Relaxed surfaces of LaMgNi2Ge2 (P-3m1)

Miller indices refer to the conventional cell with roughly a = 4.2 Å, c = 7.1 Å. A slab's termination, or an adsorbate's site, needn't be the most stable one. Unless it was free, the lattice is the bulk crystal's, which may come from another functional.

A (10-12) slab (6 Ge, 3 La, 3 Mg and 6 Ni atoms), relaxed in RPBE:
18
Lattice="4.2457 0 0 0 10.2184 0 0 0 21.9859" pbc="T T F"
Ge 2.123 2.616 7.863
Mg 2.123 10.082 8.212
Ni 0 1.669 8.517
La 0 4.854 8.551
Ni 0 8.411 8.768
Ge 2.123 7.22 8.921
Ge 0 10.213 10.295
Ni 2.123 8.944 10.803
La 2.123 2.28 10.993
Mg 0 7.389 10.993
Ni 2.123 5.834 11.183
Ge 0 4.566 11.691
Ge 2.123 7.559 13.065
Ni 0 6.367 13.218
La 0 9.925 13.435
Ni 0 2.891 13.469
Mg 2.123 4.697 13.774
Ge 2.123 1.944 14.123

A (10-12) slab with N added as an adsorbate (12 Ge, 6 La, 6 Mg, 1 N and 12 Ni atoms), relaxed in RPBE with the first 22 atoms held:
37
Lattice="8.4913 0 0 0 10.2184 0 0 0 21.9859" pbc="T T F"
Ge 2.123 2.616 6.613
Ge 6.369 2.616 6.613
Mg 2.123 10.082 6.962
Mg 6.369 10.082 6.962
Ni 0 1.669 7.267
Ni 4.246 1.669 7.267
La 0 4.854 7.301
La 4.246 4.854 7.301
Ni 0 8.411 7.518
Ni 4.246 8.411 7.518
Ge 2.123 7.22 7.671
Ge 6.369 7.22 7.671
Ge 0 10.213 9.045
Ge 4.246 10.213 9.045
Ni 2.123 8.944 9.553
Ni 6.369 8.944 9.553
La 2.123 2.28 9.743
La 6.369 2.28 9.743
Mg 0 7.389 9.743
Mg 4.246 7.389 9.743
Ni 2.123 5.834 9.933
Ni 6.369 5.834 9.933
Ge 4.235 4.592 10.462
Ge 8.452 4.569 10.456
Ge 2.135 7.586 11.779
Ge 6.334 7.6 11.79
N 6.712 1.194 11.928
Ni 8.485 6.442 11.946
Ni 4.206 6.385 11.995
La 4.406 10.084 12.127
Ni 8.254 2.805 12.188
La 8.458 9.934 12.216
Ni 4 3.103 12.302
Mg 6.391 4.891 12.492
Mg 1.917 4.728 12.552
Ge 1.98 1.972 12.854
Ge 6.048 2.37 13.3

A (10-12) slab with N added as an adsorbate (12 Ge, 6 La, 6 Mg, 1 N and 12 Ni atoms), relaxed in RPBE with the first 22 atoms held:
37
Lattice="8.4913 0 0 0 10.2184 0 0 0 21.9859" pbc="T T F"
Ge 2.123 2.616 6.613
Ge 6.369 2.616 6.613
Mg 2.123 10.082 6.962
Mg 6.369 10.082 6.962
Ni 0 1.669 7.267
Ni 4.246 1.669 7.267
La 0 4.854 7.301
La 4.246 4.854 7.301
Ni 0 8.411 7.518
Ni 4.246 8.411 7.518
Ge 2.123 7.22 7.671
Ge 6.369 7.22 7.671
Ge 0 10.213 9.045
Ge 4.246 10.213 9.045
Ni 2.123 8.944 9.553
Ni 6.369 8.944 9.553
La 2.123 2.28 9.743
La 6.369 2.28 9.743
Mg 0 7.389 9.743
Mg 4.246 7.389 9.743
Ni 2.123 5.834 9.933
Ni 6.369 5.834 9.933
Ge 0.001 4.585 10.462
Ge 4.247 4.585 10.463
N 2.124 0.9 11.795
Ge 2.126 7.577 11.764
Ge 6.371 7.6 11.763
Ni 4.266 6.417 11.98
Ni 8.477 6.416 11.979
La 0.108 10.048 12.193
La 4.142 10.052 12.193
Ni 4.294 3.112 12.368
Ni 8.451 3.113 12.364
Mg 2.126 4.893 12.498
Mg 6.373 4.809 12.576
Ge 6.374 2.037 12.867
Ge 2.124 2.304 13.157

A (10-12) slab (12 Ge, 6 La, 6 Mg and 12 Ni atoms), relaxed in RPBE with the first 22 atoms held:
36
Lattice="8.4913 0 0 0 10.2184 0 0 0 21.9859" pbc="T T F"
Ge 2.123 2.616 6.613
Ge 6.369 2.616 6.613
Mg 2.123 10.082 6.962
Mg 6.369 10.082 6.962
Ni 0 1.669 7.267
Ni 4.246 1.669 7.267
La 0 4.854 7.301
La 4.246 4.854 7.301
Ni 0 8.411 7.518
Ni 4.246 8.411 7.518
Ge 2.123 7.22 7.671
Ge 6.369 7.22 7.671
Ge 0 10.213 9.045
Ge 4.246 10.213 9.045
Ni 2.123 8.944 9.553
Ni 6.369 8.944 9.553
La 2.123 2.28 9.743
La 6.369 2.28 9.743
Mg 0 7.389 9.743
Mg 4.246 7.389 9.743
Ni 2.123 5.834 9.933
Ni 6.369 5.834 9.933
Ge 0 4.571 10.451
Ge 4.246 4.571 10.451
Ge 2.123 7.554 11.818
Ge 6.369 7.554 11.818
Ni 0 6.379 11.969
Ni 4.246 6.379 11.969
Ni 0 2.885 12.214
Ni 4.246 2.885 12.214
La 0.001 9.928 12.185
La 4.245 9.928 12.185
Mg 2.123 4.698 12.521
Mg 6.369 4.697 12.521
Ge 2.123 1.952 12.868
Ge 6.369 1.95 12.867
